Relaxed surfaces of CuHg2AlS4 (I-42m)

Miller indices refer to the conventional cell with roughly a = 5.7 Å, c = 10.9 Å. A slab's termination, or an adsorbate's site, needn't be the most stable one. Unless it was free, the lattice is the bulk crystal's, which may come from another functional.

A (001) slab (3 Al, 3 Cu, 6 Hg and 12 S atoms), relaxed in r2SCAN:
24
Lattice="5.5374 0 0 0 5.5374 0 0 0 31.2755" pbc="T T F"
Hg 0 2.769 8.265
S 1.693 1.226 8.615
S 3.844 4.311 8.615
Cu 0 0 9.808
Al 2.769 2.769 9.935
S 4.175 1.421 11.134
S 1.363 4.116 11.134
Hg 2.769 0 12.732
Hg 0 2.769 12.831
S 1.38 1.35 14.429
S 4.157 4.187 14.429
Al 0 0 15.638
Cu 2.769 2.769 15.638
S 4.157 1.35 16.846
S 1.38 4.187 16.846
Hg 0 2.769 18.444
Hg 2.769 0 18.543
S 1.363 1.421 20.141
S 4.175 4.116 20.141
Al 2.769 2.769 21.34
Cu 0 0 21.468
S 3.844 1.226 22.66
S 1.693 4.311 22.66
Hg 0 2.769 23.011

A (001) slab (3 Al, 3 Cu, 6 Hg and 12 S atoms), relaxed in r2SCAN with the first 8 atoms held:
24
Lattice="5.5374 0 0 0 5.5374 0 0 0 29.628" pbc="T T F"
Hg 2.769 0 12.782
Hg 0 2.769 12.782
S 1.404 1.404 14.429
S 4.134 4.134 14.429
Cu 0 0 15.638
Al 2.769 2.769 15.638
S 4.134 1.404 16.846
S 1.404 4.134 16.846
Hg 2.769 0 6.862
Hg 0 2.769 6.862
S 1.358 1.358 8.733
S 4.179 4.179 8.733
Cu 2.769 2.769 9.834
Al 0 0 9.93
S 4.165 1.372 11.145
S 1.372 4.165 11.145
Hg 2.769 0 18.521
Hg 0 2.769 18.521
S 1.384 1.384 20.125
S 4.153 4.153 20.125
Al 0 0 21.383
Cu 2.769 2.769 21.471
S 4.165 1.373 22.45
S 1.373 4.165 22.45
